Relaxed structures from a DFT study of an adlayer of (CH3)3CN on Si-terminated tetragonal WSi2(112)

They can include metastable forms and reference structures, such as a clean host or a free molecule. Learned potentials proposed many of the starting structures, and made any amorphous part.

A slab (C4H9NSi80W32), relaxed in rev-vdW-DF2 with the first 64 atoms held:
126
Lattice="12.8777 0 0 -0.055 12.8776 0 0 0 27.5" pbc="T T F"
Si 3.079 3.092 6
Si 9.518 3.092 6
Si 6.285 6.311 6
Si 12.723 6.311 6
Si 3.051 9.531 6
Si 9.49 9.531 6
Si 6.257 12.75 6
Si 12.696 12.75 6
Si 5.51 2.3 6.67
Si 11.949 2.3 6.67
Si 2.277 5.519 6.67
Si 8.715 5.519 6.67
Si 5.482 8.739 6.67
Si 11.921 8.739 6.67
Si 2.249 11.958 6.67
Si 8.688 11.958 6.67
W 1.479 1.485 7.322
W 7.918 1.485 7.322
W 4.685 4.705 7.322
W 11.123 4.705 7.322
W 1.451 7.924 7.322
W 7.89 7.924 7.322
W 4.657 11.144 7.322
W 11.096 11.144 7.322
Si 3.887 0.671 7.973
Si 10.326 0.671 7.973
Si 0.654 3.89 7.973
Si 7.093 3.89 7.973
Si 3.86 7.109 7.973
Si 10.299 7.109 7.973
Si 0.626 10.329 7.973
Si 7.065 10.329 7.973
Si 3.085 3.098 8.643
Si 9.524 3.098 8.643
Si 6.29 6.317 8.643
Si 12.729 6.317 8.643
Si 3.057 9.537 8.643
Si 9.496 9.537 8.643
Si 6.263 12.756 8.643
Si 12.702 12.756 8.643
W 5.493 2.283 9.294
W 11.932 2.283 9.294
W 2.26 5.503 9.294
W 8.699 5.503 9.294
W 5.465 8.722 9.294
W 11.904 8.722 9.294
W 2.232 11.941 9.294
W 8.671 11.941 9.294
Si 1.462 1.469 9.946
Si 7.901 1.469 9.946
Si 4.668 4.688 9.946
Si 11.107 4.688 9.946
Si 1.435 7.907 9.946
Si 7.874 7.907 9.946
Si 4.64 11.127 9.946
Si 11.079 11.127 9.946
Si 3.893 0.676 10.616
Si 10.332 0.676 10.616
Si 0.66 3.896 10.616
Si 7.099 3.896 10.616
Si 3.866 7.115 10.616
Si 10.304 7.115 10.616
Si 0.632 10.335 10.616
Si 7.071 10.335 10.616
W 3.076 3.104 11.307
W 9.516 3.091 11.257
W 6.282 6.309 11.271
W 12.721 6.306 11.286
W 3.046 9.525 11.263
W 9.491 9.527 11.273
W 6.258 12.747 11.27
W 12.696 12.752 11.262
Si 5.511 2.296 11.892
Si 11.95 2.289 11.874
Si 2.272 5.51 11.903
Si 8.718 5.509 11.884
Si 5.488 8.735 11.88
Si 11.909 8.736 11.888
Si 2.239 11.96 11.886
Si 8.683 11.952 11.889
Si 7.91 1.454 12.728
Si 4.705 4.712 12.733
Si 11.1 4.684 12.738
Si 1.432 7.941 12.665
Si 4.631 11.111 12.75
Si 1.443 1.453 12.792
Si 7.868 7.906 12.757
Si 11.08 11.125 12.767
W 3.923 0.681 13.179
W 10.349 0.7 13.177
W 0.668 3.919 13.205
W 7.132 3.92 13.174
W 3.89 7.147 13.18
W 10.34 7.133 13.191
W 0.662 10.351 13.181
W 7.099 10.358 13.185
Si 3.252 3.013 13.868
Si 9.46 3.106 13.87
Si 6.256 6.326 13.887
Si 12.714 6.3 13.904
Si 3.028 9.517 13.877
Si 9.493 9.515 13.889
Si 6.262 12.715 13.883
Si 12.682 12.755 13.88
Si 5.748 2.189 14.423
Si 11.778 2.505 14.368
Si 8.635 5.702 14.409
Si 2.182 5.791 14.395
Si 11.981 8.784 14.407
Si 5.446 8.881 14.395
Si 8.811 11.941 14.416
Si 2.297 11.98 14.41
N 2.171 4.017 14.921
H 0.903 1.899 16.156
H 2.659 1.631 16.32
C 2.057 3.73 16.42
H 12.826 4.29 16.544
H 4.23 3.59 16.641
C 1.815 2.244 16.668
H 3.579 5.231 16.894
H 1.076 5.633 16.887
C 0.909 4.549 17.012
C 3.385 4.159 17.061
H 1.688 2.068 17.747
H 3.354 3.976 18.145
H 0.838 4.347 18.09

A slab (C4H9NSi80W32), relaxed in rev-vdW-DF2 with the first 64 atoms held:
126
Lattice="12.8777 0 0 -0.055 12.8776 0 0 0 27.5" pbc="T T F"
Si 3.079 3.092 6
Si 9.518 3.092 6
Si 6.285 6.311 6
Si 12.723 6.311 6
Si 3.051 9.531 6
Si 9.49 9.531 6
Si 6.257 12.75 6
Si 12.696 12.75 6
Si 5.51 2.3 6.67
Si 11.949 2.3 6.67
Si 2.277 5.519 6.67
Si 8.715 5.519 6.67
Si 5.482 8.739 6.67
Si 11.921 8.739 6.67
Si 2.249 11.958 6.67
Si 8.688 11.958 6.67
W 1.479 1.485 7.322
W 7.918 1.485 7.322
W 4.685 4.705 7.322
W 11.123 4.705 7.322
W 1.451 7.924 7.322
W 7.89 7.924 7.322
W 4.657 11.144 7.322
W 11.096 11.144 7.322
Si 3.887 0.671 7.973
Si 10.326 0.671 7.973
Si 0.654 3.89 7.973
Si 7.093 3.89 7.973
Si 3.86 7.109 7.973
Si 10.299 7.109 7.973
Si 0.626 10.329 7.973
Si 7.065 10.329 7.973
Si 3.085 3.098 8.643
Si 9.524 3.098 8.643
Si 6.29 6.317 8.643
Si 12.729 6.317 8.643
Si 3.057 9.537 8.643
Si 9.496 9.537 8.643
Si 6.263 12.756 8.643
Si 12.702 12.756 8.643
W 5.493 2.283 9.294
W 11.932 2.283 9.294
W 2.26 5.503 9.294
W 8.699 5.503 9.294
W 5.465 8.722 9.294
W 11.904 8.722 9.294
W 2.232 11.941 9.294
W 8.671 11.941 9.294
Si 1.462 1.469 9.946
Si 7.901 1.469 9.946
Si 4.668 4.688 9.946
Si 11.107 4.688 9.946
Si 1.435 7.907 9.946
Si 7.874 7.907 9.946
Si 4.64 11.127 9.946
Si 11.079 11.127 9.946
Si 3.893 0.676 10.616
Si 10.332 0.676 10.616
Si 0.66 3.896 10.616
Si 7.099 3.896 10.616
Si 3.866 7.115 10.616
Si 10.304 7.115 10.616
Si 0.632 10.335 10.616
Si 7.071 10.335 10.616
W 3.075 3.092 11.259
W 9.512 3.088 11.277
W 6.281 6.311 11.272
W 12.716 6.301 11.267
W 3.054 9.527 11.279
W 9.485 9.526 11.264
W 6.252 12.743 11.27
W 12.7 12.764 11.312
Si 5.507 2.296 11.882
Si 11.95 2.278 11.881
Si 2.277 5.514 11.88
Si 8.708 5.513 11.881
Si 5.483 8.729 11.881
Si 11.915 8.72 11.877
Si 8.685 11.948 11.882
Si 2.237 11.954 11.88
Si 1.492 1.521 12.633
Si 7.885 1.466 12.748
Si 11.079 4.701 12.735
Si 4.633 11.124 12.737
Si 11.046 11.105 12.692
Si 4.646 4.689 12.764
Si 1.415 7.903 12.768
Si 7.861 7.917 12.757
W 3.915 0.692 13.19
W 10.388 0.69 13.206
W 0.688 3.926 13.178
W 7.12 3.917 13.185
W 3.892 7.137 13.184
W 10.333 7.134 13.182
W 0.659 10.361 13.157
W 7.1 10.362 13.188
Si 3.024 3.085 13.867
Si 9.437 3.102 13.896
Si 6.231 6.32 13.892
Si 12.677 6.318 13.884
Si 3.001 9.542 13.902
Si 9.447 9.538 13.893
Si 6.197 12.749 13.886
Si 12.498 12.521 14.128
Si 11.768 2.622 14.331
Si 5.405 2.505 14.382
Si 2.183 5.733 14.391
Si 8.594 5.767 14.383
Si 5.367 8.979 14.379
Si 11.829 8.957 14.376
Si 2.145 12.151 14.417
Si 8.566 12.209 14.386
N 0.798 12.697 15.45
H 1.13 2.465 16.352
H 2.661 1.578 16.591
C 0.875 0.351 16.84
H 11.769 1.275 16.777
C 1.624 1.684 16.946
H 11.708 12.433 17.241
C 12.314 0.503 17.342
H 2.582 12.04 17.331
H 1.032 11.198 17.615
C 1.545 12.168 17.686
H 1.656 2.015 17.996
H 12.315 0.799 18.402
H 1.583 12.476 18.741

A slab (C8H18N2Si80W32), relaxed in rev-vdW-DF2 with the first 64 atoms held:
140
Lattice="12.8777 0 0 -0.055 12.8776 0 0 0 27.5" pbc="T T F"
Si 3.079 3.092 6
Si 9.518 3.092 6
Si 6.285 6.311 6
Si 12.723 6.311 6
Si 3.051 9.531 6
Si 9.49 9.531 6
Si 6.257 12.75 6
Si 12.696 12.75 6
Si 5.51 2.3 6.67
Si 11.949 2.3 6.67
Si 2.277 5.519 6.67
Si 8.715 5.519 6.67
Si 5.482 8.739 6.67
Si 11.921 8.739 6.67
Si 2.249 11.958 6.67
Si 8.688 11.958 6.67
W 1.479 1.485 7.322
W 7.918 1.485 7.322
W 4.685 4.705 7.322
W 11.123 4.705 7.322
W 1.451 7.924 7.322
W 7.89 7.924 7.322
W 4.657 11.144 7.322
W 11.096 11.144 7.322
Si 3.887 0.671 7.973
Si 10.326 0.671 7.973
Si 0.654 3.89 7.973
Si 7.093 3.89 7.973
Si 3.86 7.109 7.973
Si 10.299 7.109 7.973
Si 0.626 10.329 7.973
Si 7.065 10.329 7.973
Si 3.085 3.098 8.643
Si 9.524 3.098 8.643
Si 6.29 6.317 8.643
Si 12.729 6.317 8.643
Si 3.057 9.537 8.643
Si 9.496 9.537 8.643
Si 6.263 12.756 8.643
Si 12.702 12.756 8.643
W 5.493 2.283 9.294
W 11.932 2.283 9.294
W 2.26 5.503 9.294
W 8.699 5.503 9.294
W 5.465 8.722 9.294
W 11.904 8.722 9.294
W 2.232 11.941 9.294
W 8.671 11.941 9.294
Si 1.462 1.469 9.946
Si 7.901 1.469 9.946
Si 4.668 4.688 9.946
Si 11.107 4.688 9.946
Si 1.435 7.907 9.946
Si 7.874 7.907 9.946
Si 4.64 11.127 9.946
Si 11.079 11.127 9.946
Si 3.893 0.676 10.616
Si 10.332 0.676 10.616
Si 0.66 3.896 10.616
Si 7.099 3.896 10.616
Si 3.866 7.115 10.616
Si 10.304 7.115 10.616
Si 0.632 10.335 10.616
Si 7.071 10.335 10.616
W 3.072 3.098 11.305
W 9.518 3.088 11.261
W 6.286 6.306 11.274
W 12.723 6.314 11.285
W 3.045 9.536 11.305
W 9.491 9.527 11.261
W 6.258 12.745 11.274
W 12.695 12.752 11.285
Si 5.52 2.298 11.893
Si 11.936 2.3 11.885
Si 2.273 5.508 11.901
Si 8.715 5.509 11.895
Si 5.493 8.737 11.892
Si 11.908 8.738 11.885
Si 2.245 11.947 11.902
Si 8.688 11.948 11.894
Si 1.455 1.504 12.684
Si 7.914 1.457 12.732
Si 11.11 4.682 12.739
Si 1.429 7.943 12.683
Si 7.886 7.898 12.731
Si 11.083 11.12 12.738
Si 4.703 4.697 12.751
Si 4.675 11.137 12.751
W 3.92 0.688 13.173
W 10.357 0.692 13.183
W 0.658 3.915 13.202
W 7.144 3.915 13.175
W 3.894 7.126 13.172
W 10.328 7.132 13.183
W 0.632 10.352 13.202
W 7.116 10.355 13.175
Si 3.252 3.022 13.883
Si 9.499 3.098 13.873
Si 6.292 6.293 13.888
Si 12.705 6.299 13.904
Si 3.226 9.46 13.882
Si 9.471 9.539 13.873
Si 6.263 12.733 13.888
Si 12.679 12.736 13.904
Si 5.694 2.244 14.427
Si 11.848 2.412 14.4
Si 8.77 5.559 14.444
Si 2.161 5.782 14.388
Si 5.669 8.682 14.426
Si 11.82 8.85 14.401
Si 8.742 11.998 14.444
Si 2.134 12.218 14.39
N 2.156 4.017 14.934
N 2.13 10.453 14.935
H 0.936 1.901 16.214
H 0.91 8.337 16.215
H 2.703 1.672 16.364
C 2.057 3.757 16.436
H 2.677 8.106 16.359
C 2.033 10.191 16.436
H 12.816 4.28 16.555
H 12.793 10.716 16.559
C 1.847 2.269 16.713
H 4.234 3.663 16.652
C 1.822 8.703 16.712
H 4.21 10.096 16.651
H 3.552 5.294 16.878
H 1.043 5.645 16.884
H 3.529 11.726 16.878
H 1.022 12.078 16.888
C 0.895 4.56 17.022
C 0.872 10.994 17.025
C 3.379 4.222 17.065
C 3.355 10.655 17.065
H 1.734 2.11 17.796
H 1.712 8.542 17.795
H 0.828 4.367 18.103
H 0.806 10.8 18.106
H 3.355 4.059 18.153
H 3.333 10.491 18.153

A slab (C8H18N2Si80W32), relaxed in rev-vdW-DF2 with the first 64 atoms held:
140
Lattice="12.8777 0 0 -0.055 12.8776 0 0 0 27.5" pbc="T T F"
Si 3.079 3.092 6
Si 9.518 3.092 6
Si 6.285 6.311 6
Si 12.723 6.311 6
Si 3.051 9.531 6
Si 9.49 9.531 6
Si 6.257 12.75 6
Si 12.696 12.75 6
Si 5.51 2.3 6.67
Si 11.949 2.3 6.67
Si 2.277 5.519 6.67
Si 8.715 5.519 6.67
Si 5.482 8.739 6.67
Si 11.921 8.739 6.67
Si 2.249 11.958 6.67
Si 8.688 11.958 6.67
W 1.479 1.485 7.322
W 7.918 1.485 7.322
W 4.685 4.705 7.322
W 11.123 4.705 7.322
W 1.451 7.924 7.322
W 7.89 7.924 7.322
W 4.657 11.144 7.322
W 11.096 11.144 7.322
Si 3.887 0.671 7.973
Si 10.326 0.671 7.973
Si 0.654 3.89 7.973
Si 7.093 3.89 7.973
Si 3.86 7.109 7.973
Si 10.299 7.109 7.973
Si 0.626 10.329 7.973
Si 7.065 10.329 7.973
Si 3.085 3.098 8.643
Si 9.524 3.098 8.643
Si 6.29 6.317 8.643
Si 12.729 6.317 8.643
Si 3.057 9.537 8.643
Si 9.496 9.537 8.643
Si 6.263 12.756 8.643
Si 12.702 12.756 8.643
W 5.493 2.283 9.294
W 11.932 2.283 9.294
W 2.26 5.503 9.294
W 8.699 5.503 9.294
W 5.465 8.722 9.294
W 11.904 8.722 9.294
W 2.232 11.941 9.294
W 8.671 11.941 9.294
Si 1.462 1.469 9.946
Si 7.901 1.469 9.946
Si 4.668 4.688 9.946
Si 11.107 4.688 9.946
Si 1.435 7.907 9.946
Si 7.874 7.907 9.946
Si 4.64 11.127 9.946
Si 11.079 11.127 9.946
Si 3.893 0.676 10.616
Si 10.332 0.676 10.616
Si 0.66 3.896 10.616
Si 7.099 3.896 10.616
Si 3.866 7.115 10.616
Si 10.304 7.115 10.616
Si 0.632 10.335 10.616
Si 7.071 10.335 10.616
W 3.078 3.091 11.293
W 9.517 3.094 11.256
W 6.283 6.305 11.26
W 12.723 6.311 11.294
W 3.045 9.53 11.26
W 9.5 9.527 11.316
W 12.698 12.75 11.256
W 6.253 12.76 11.316
Si 5.506 2.281 11.905
Si 11.951 2.302 11.878
Si 2.268 5.511 11.891
Si 8.714 5.522 11.867
Si 5.478 8.735 11.894
Si 11.902 8.735 11.905
Si 2.252 11.957 11.867
Si 8.69 11.961 11.915
Si 1.456 1.464 12.733
Si 7.933 1.492 12.725
Si 4.676 4.728 12.671
Si 11.103 4.681 12.733
Si 1.475 7.915 12.671
Si 11.102 11.159 12.726
Si 7.866 7.883 12.789
Si 4.617 11.119 12.789
W 10.38 0.725 13.144
W 3.882 0.702 13.21
W 0.687 3.923 13.193
W 7.125 3.912 13.184
W 3.886 7.136 13.176
W 10.33 7.105 13.211
W 7.069 10.332 13.164
W 0.648 10.361 13.184
Si 9.527 3.05 13.872
Si 3.062 3.082 13.916
Si 6.275 6.296 13.868
Si 12.714 6.294 13.916
Si 3.036 9.521 13.868
Si 9.422 9.745 13.907
Si 6.472 12.683 13.907
Si 12.654 12.759 13.871
Si 11.993 2.341 14.418
Si 5.403 2.555 14.396
Si 8.849 5.398 14.365
Si 2.326 5.569 14.399
Si 12.177 8.633 14.396
Si 5.51 8.762 14.434
Si 2.13 12.089 14.364
Si 8.791 12.062 14.495
N 5.385 0.783 14.929
N 10.405 8.608 14.929
H 8.27 7.365 16.163
H 4.094 11.52 16.161
H 8.047 9.124 16.346
H 5.854 11.304 16.343
C 5.247 0.509 16.429
C 10.132 8.47 16.429
H 3.12 1.011 16.512
H 10.643 6.345 16.514
H 7.419 0.436 16.707
C 8.642 8.262 16.683
H 10.051 10.642 16.706
C 4.99 11.895 16.682
H 6.711 2.057 16.93
H 4.205 2.383 16.871
H 12.011 7.436 16.871
H 11.675 9.94 16.929
C 4.065 1.296 16.997
C 10.925 7.292 16.998
C 6.546 0.981 17.1
C 10.6 9.771 17.099
H 8.468 8.127 17.762
H 4.856 11.719 17.76
H 3.981 1.094 18.075
H 10.724 7.208 18.076
H 6.49 0.806 18.185
H 10.425 9.715 18.184

A slab (C8H18N2Si80W32), relaxed in rev-vdW-DF2 with the first 64 atoms held:
140
Lattice="12.8777 0 0 -0.055 12.8776 0 0 0 27.5" pbc="T T F"
Si 3.079 3.092 6
Si 9.518 3.092 6
Si 6.285 6.311 6
Si 12.723 6.311 6
Si 3.051 9.531 6
Si 9.49 9.531 6
Si 6.257 12.75 6
Si 12.696 12.75 6
Si 5.51 2.3 6.67
Si 11.949 2.3 6.67
Si 2.277 5.519 6.67
Si 8.715 5.519 6.67
Si 5.482 8.739 6.67
Si 11.921 8.739 6.67
Si 2.249 11.958 6.67
Si 8.688 11.958 6.67
W 1.479 1.485 7.322
W 7.918 1.485 7.322
W 4.685 4.705 7.322
W 11.123 4.705 7.322
W 1.451 7.924 7.322
W 7.89 7.924 7.322
W 4.657 11.144 7.322
W 11.096 11.144 7.322
Si 3.887 0.671 7.973
Si 10.326 0.671 7.973
Si 0.654 3.89 7.973
Si 7.093 3.89 7.973
Si 3.86 7.109 7.973
Si 10.299 7.109 7.973
Si 0.626 10.329 7.973
Si 7.065 10.329 7.973
Si 3.085 3.098 8.643
Si 9.524 3.098 8.643
Si 6.29 6.317 8.643
Si 12.729 6.317 8.643
Si 3.057 9.537 8.643
Si 9.496 9.537 8.643
Si 6.263 12.756 8.643
Si 12.702 12.756 8.643
W 5.493 2.283 9.294
W 11.932 2.283 9.294
W 2.26 5.503 9.294
W 8.699 5.503 9.294
W 5.465 8.722 9.294
W 11.904 8.722 9.294
W 2.232 11.941 9.294
W 8.671 11.941 9.294
Si 1.462 1.469 9.946
Si 7.901 1.469 9.946
Si 4.668 4.688 9.946
Si 11.107 4.688 9.946
Si 1.435 7.907 9.946
Si 7.874 7.907 9.946
Si 4.64 11.127 9.946
Si 11.079 11.127 9.946
Si 3.893 0.676 10.616
Si 10.332 0.676 10.616
Si 0.66 3.896 10.616
Si 7.099 3.896 10.616
Si 3.866 7.115 10.616
Si 10.304 7.115 10.616
Si 0.632 10.335 10.616
Si 7.071 10.335 10.616
W 3.079 3.087 11.254
W 9.514 3.1 11.312
W 6.285 6.307 11.287
W 12.723 6.311 11.269
W 3.047 9.539 11.312
W 9.49 9.525 11.254
W 6.256 12.75 11.27
W 12.696 12.746 11.287
Si 5.517 2.295 11.873
Si 11.943 2.296 11.902
Si 2.275 5.516 11.892
Si 8.71 5.504 11.905
Si 5.477 8.735 11.902
Si 11.928 8.733 11.873
Si 2.244 11.943 11.905
Si 8.686 11.955 11.892
Si 1.472 1.499 12.638
Si 7.883 7.938 12.638
Si 4.664 4.677 12.725
Si 11.075 11.116 12.725
Si 7.89 1.463 12.775
Si 11.143 4.713 12.75
Si 1.424 7.902 12.775
Si 4.676 11.152 12.75
W 3.908 0.706 13.183
W 10.364 0.676 13.182
W 0.705 3.91 13.167
W 7.102 3.92 13.215
W 3.898 7.115 13.182
W 10.32 7.145 13.183
W 7.116 10.349 13.167
W 0.636 10.358 13.215
Si 9.717 3.028 13.891
Si 3.025 3.101 13.864
Si 6.27 6.304 13.905
Si 12.707 6.324 13.886
Si 3.251 9.467 13.891
Si 9.436 9.54 13.864
Si 12.681 12.743 13.905
Si 6.241 12.763 13.886
Si 12.11 2.278 14.445
Si 5.335 2.505 14.373
Si 2.234 5.623 14.435
Si 8.62 5.784 14.4
Si 5.644 8.717 14.445
Si 11.746 8.944 14.373
Si 8.645 12.062 14.435
Si 2.154 12.222 14.401
N 8.605 4.015 14.933
N 2.138 10.454 14.933
H 7.375 1.881 16.16
H 0.91 8.318 16.158
H 9.134 1.654 16.353
C 8.482 3.739 16.432
H 2.668 8.092 16.353
C 2.016 10.176 16.432
H 6.359 4.249 16.537
H 12.771 10.686 16.538
C 8.271 2.248 16.685
H 10.657 3.655 16.676
C 1.804 8.686 16.684
H 4.19 10.093 16.675
H 9.959 5.278 16.92
H 7.452 5.62 16.878
H 3.493 11.716 16.921
H 0.986 12.058 16.878
C 7.31 4.534 17.011
C 0.844 10.971 17.011
C 9.792 4.202 17.086
C 3.326 10.639 17.086
H 8.131 2.074 17.762
H 1.663 8.512 17.762
H 7.237 4.337 18.09
H 0.772 10.774 18.09
H 9.754 4.02 18.17
H 3.288 10.456 18.17

A slab (C8H18N2Si80W32), relaxed in rev-vdW-DF2 with the first 64 atoms held:
140
Lattice="12.8777 0 0 -0.055 12.8776 0 0 0 27.5" pbc="T T F"
Si 3.079 3.092 6
Si 9.518 3.092 6
Si 6.285 6.311 6
Si 12.723 6.311 6
Si 3.051 9.531 6
Si 9.49 9.531 6
Si 6.257 12.75 6
Si 12.696 12.75 6
Si 5.51 2.3 6.67
Si 11.949 2.3 6.67
Si 2.277 5.519 6.67
Si 8.715 5.519 6.67
Si 5.482 8.739 6.67
Si 11.921 8.739 6.67
Si 2.249 11.958 6.67
Si 8.688 11.958 6.67
W 1.479 1.485 7.322
W 7.918 1.485 7.322
W 4.685 4.705 7.322
W 11.123 4.705 7.322
W 1.451 7.924 7.322
W 7.89 7.924 7.322
W 4.657 11.144 7.322
W 11.096 11.144 7.322
Si 3.887 0.671 7.973
Si 10.326 0.671 7.973
Si 0.654 3.89 7.973
Si 7.093 3.89 7.973
Si 3.86 7.109 7.973
Si 10.299 7.109 7.973
Si 0.626 10.329 7.973
Si 7.065 10.329 7.973
Si 3.085 3.098 8.643
Si 9.524 3.098 8.643
Si 6.29 6.317 8.643
Si 12.729 6.317 8.643
Si 3.057 9.537 8.643
Si 9.496 9.537 8.643
Si 6.263 12.756 8.643
Si 12.702 12.756 8.643
W 5.493 2.283 9.294
W 11.932 2.283 9.294
W 2.26 5.503 9.294
W 8.699 5.503 9.294
W 5.465 8.722 9.294
W 11.904 8.722 9.294
W 2.232 11.941 9.294
W 8.671 11.941 9.294
Si 1.462 1.469 9.946
Si 7.901 1.469 9.946
Si 4.668 4.688 9.946
Si 11.107 4.688 9.946
Si 1.435 7.907 9.946
Si 7.874 7.907 9.946
Si 4.64 11.127 9.946
Si 11.079 11.127 9.946
Si 3.893 0.676 10.616
Si 10.332 0.676 10.616
Si 0.66 3.896 10.616
Si 7.099 3.896 10.616
Si 3.866 7.115 10.616
Si 10.304 7.115 10.616
Si 0.632 10.335 10.616
Si 7.071 10.335 10.616
W 9.492 9.533 11.244
W 3.073 3.086 11.257
W 9.528 3.088 11.308
W 6.285 6.312 11.27
W 12.72 6.314 11.271
W 3.048 9.541 11.309
W 6.26 12.747 11.271
W 12.692 12.746 11.301
Si 5.521 2.29 11.887
Si 11.927 2.3 11.904
Si 2.267 5.53 11.886
Si 8.709 5.521 11.904
Si 5.483 8.732 11.904
Si 11.916 8.742 11.883
Si 2.249 11.937 11.904
Si 8.692 11.953 11.884
Si 1.493 1.499 12.602
Si 4.652 4.673 12.741
Si 7.881 7.915 12.687
Si 11.074 11.123 12.719
Si 7.895 1.454 12.783
Si 11.131 4.732 12.754
Si 1.418 7.902 12.783
Si 4.684 11.151 12.752
W 3.913 0.711 13.185
W 10.362 0.671 13.213
W 0.694 3.916 13.185
W 7.104 3.922 13.178
W 3.892 7.119 13.177
W 10.31 7.163 13.161
W 7.117 10.34 13.16
W 0.629 10.365 13.213
Si 3.052 3.07 13.866
Si 9.451 3.303 13.884
Si 6.279 6.307 13.876
Si 12.719 6.319 13.889
Si 3.263 9.464 13.884
Si 9.475 9.523 13.851
Si 12.683 12.737 13.925
Si 6.26 12.751 13.889
Si 12.192 2.217 14.386
Si 5.46 2.439 14.416
Si 2.385 5.496 14.416
Si 11.829 8.827 14.414
Si 8.745 11.891 14.415
Si 2.166 12.203 14.387
Si 8.676 5.697 14.465
Si 5.66 8.699 14.467
N 10.426 2.189 14.93
N 2.146 10.437 14.93
H 8.298 0.97 16.213
H 0.948 8.294 16.191
H 8.072 2.734 16.343
H 2.713 8.086 16.349
C 10.159 2.088 16.433
C 2.042 10.165 16.431
H 12.794 10.659 16.543
H 10.625 12.846 16.544
C 8.669 1.884 16.702
H 10.07 4.264 16.663
C 1.85 8.674 16.695
H 4.219 10.104 16.663
H 12.044 1.073 16.884
H 11.701 3.575 16.886
H 3.509 11.723 16.899
H 1.003 12.039 16.877
C 10.959 0.922 17.017
C 0.866 10.952 17.013
C 10.628 3.405 17.07
C 3.352 10.646 17.073
H 8.504 1.782 17.785
H 1.734 8.506 17.777
H 10.761 0.85 18.096
H 0.799 10.759 18.094
H 10.463 3.374 18.157
H 3.322 10.472 18.159

A slab (C12H27N3Si80W32), relaxed in rev-vdW-DF2 with the first 64 atoms held:
154
Lattice="12.8777 0 0 -0.055 12.8776 0 0 0 27.5" pbc="T T F"
Si 3.079 3.092 6
Si 9.518 3.092 6
Si 6.285 6.311 6
Si 12.723 6.311 6
Si 3.051 9.531 6
Si 9.49 9.531 6
Si 6.257 12.75 6
Si 12.696 12.75 6
Si 5.51 2.3 6.67
Si 11.949 2.3 6.67
Si 2.277 5.519 6.67
Si 8.715 5.519 6.67
Si 5.482 8.739 6.67
Si 11.921 8.739 6.67
Si 2.249 11.958 6.67
Si 8.688 11.958 6.67
W 1.479 1.485 7.322
W 7.918 1.485 7.322
W 4.685 4.705 7.322
W 11.123 4.705 7.322
W 1.451 7.924 7.322
W 7.89 7.924 7.322
W 4.657 11.144 7.322
W 11.096 11.144 7.322
Si 3.887 0.671 7.973
Si 10.326 0.671 7.973
Si 0.654 3.89 7.973
Si 7.093 3.89 7.973
Si 3.86 7.109 7.973
Si 10.299 7.109 7.973
Si 0.626 10.329 7.973
Si 7.065 10.329 7.973
Si 3.085 3.098 8.643
Si 9.524 3.098 8.643
Si 6.29 6.317 8.643
Si 12.729 6.317 8.643
Si 3.057 9.537 8.643
Si 9.496 9.537 8.643
Si 6.263 12.756 8.643
Si 12.702 12.756 8.643
W 5.493 2.283 9.294
W 11.932 2.283 9.294
W 2.26 5.503 9.294
W 8.699 5.503 9.294
W 5.465 8.722 9.294
W 11.904 8.722 9.294
W 2.232 11.941 9.294
W 8.671 11.941 9.294
Si 1.462 1.469 9.946
Si 7.901 1.469 9.946
Si 4.668 4.688 9.946
Si 11.107 4.688 9.946
Si 1.435 7.907 9.946
Si 7.874 7.907 9.946
Si 4.64 11.127 9.946
Si 11.079 11.127 9.946
Si 3.893 0.676 10.616
Si 10.332 0.676 10.616
Si 0.66 3.896 10.616
Si 7.099 3.896 10.616
Si 3.866 7.115 10.616
Si 10.304 7.115 10.616
Si 0.632 10.335 10.616
Si 7.071 10.335 10.616
W 3.079 3.092 11.289
W 9.519 3.086 11.291
W 6.276 6.314 11.311
W 12.723 6.303 11.26
W 3.052 9.533 11.288
W 9.493 9.53 11.275
W 6.254 12.754 11.298
W 12.694 12.761 11.303
Si 5.509 2.289 11.901
Si 11.946 2.285 11.903
Si 2.273 5.52 11.879
Si 8.72 5.52 11.899
Si 5.477 8.72 11.903
Si 11.917 8.732 11.902
Si 2.241 11.963 11.899
Si 8.695 11.959 11.888
Si 11.118 4.716 12.648
Si 1.509 1.486 12.726
Si 7.944 1.469 12.732
Si 4.663 4.724 12.69
Si 1.435 7.892 12.723
Si 4.643 11.157 12.66
Si 7.908 7.916 12.762
Si 11.082 11.114 12.754
W 3.906 0.692 13.194
W 10.354 0.693 13.205
W 0.68 3.921 13.184
W 7.127 3.902 13.174
W 3.86 7.137 13.213
W 10.358 7.131 13.171
W 0.655 10.333 13.175
W 7.083 10.342 13.173
Si 3.067 3.094 13.912
Si 9.505 3.092 13.918
Si 6.484 6.244 13.902
Si 12.698 6.305 13.874
Si 3.031 9.511 13.908
Si 9.503 9.507 13.891
Si 0.007 12.686 13.867
Si 6.429 12.69 13.867
Si 5.396 2.558 14.391
Si 11.849 2.564 14.402
Si 8.861 5.528 14.438
Si 2.165 5.647 14.394
Si 5.376 8.986 14.403
Si 2.346 11.894 14.445
Si 8.776 11.889 14.428
Si 12.028 8.713 14.473
N 5.407 0.794 14.939
N 11.859 0.793 14.934
N 5.361 7.221 14.941
H 4.142 5.096 16.201
H 10.644 11.508 16.233
H 4.199 11.524 16.267
C 5.33 0.536 16.441
C 11.773 0.521 16.436
H 5.907 4.878 16.367
C 5.248 6.958 16.441
H 5.976 11.347 16.365
H 12.415 11.325 16.352
H 3.209 1.024 16.548
H 9.652 1.008 16.534
H 3.125 7.466 16.545
H 7.5 0.478 16.646
H 1.063 0.455 16.656
C 5.045 5.468 16.711
H 7.424 6.878 16.683
C 5.114 11.923 16.734
C 11.552 11.906 16.713
H 0.367 2.087 16.869
H 6.801 2.107 16.858
H 4.285 2.402 16.906
H 10.725 2.385 16.908
H 6.726 8.504 16.907
H 4.217 8.837 16.888
C 4.152 1.314 17.031
C 10.593 1.296 17.024
C 4.075 7.751 17.021
C 0.206 1.014 17.065
C 6.644 1.035 17.06
C 6.559 7.429 17.088
H 4.922 5.304 17.793
H 11.462 11.744 17.798
H 5.037 11.77 17.822
H 4.077 1.105 18.109
H 10.513 1.08 18.1
H 4.001 7.553 18.101
H 0.182 0.857 18.154
H 6.629 0.882 18.15
H 6.523 7.262 18.175
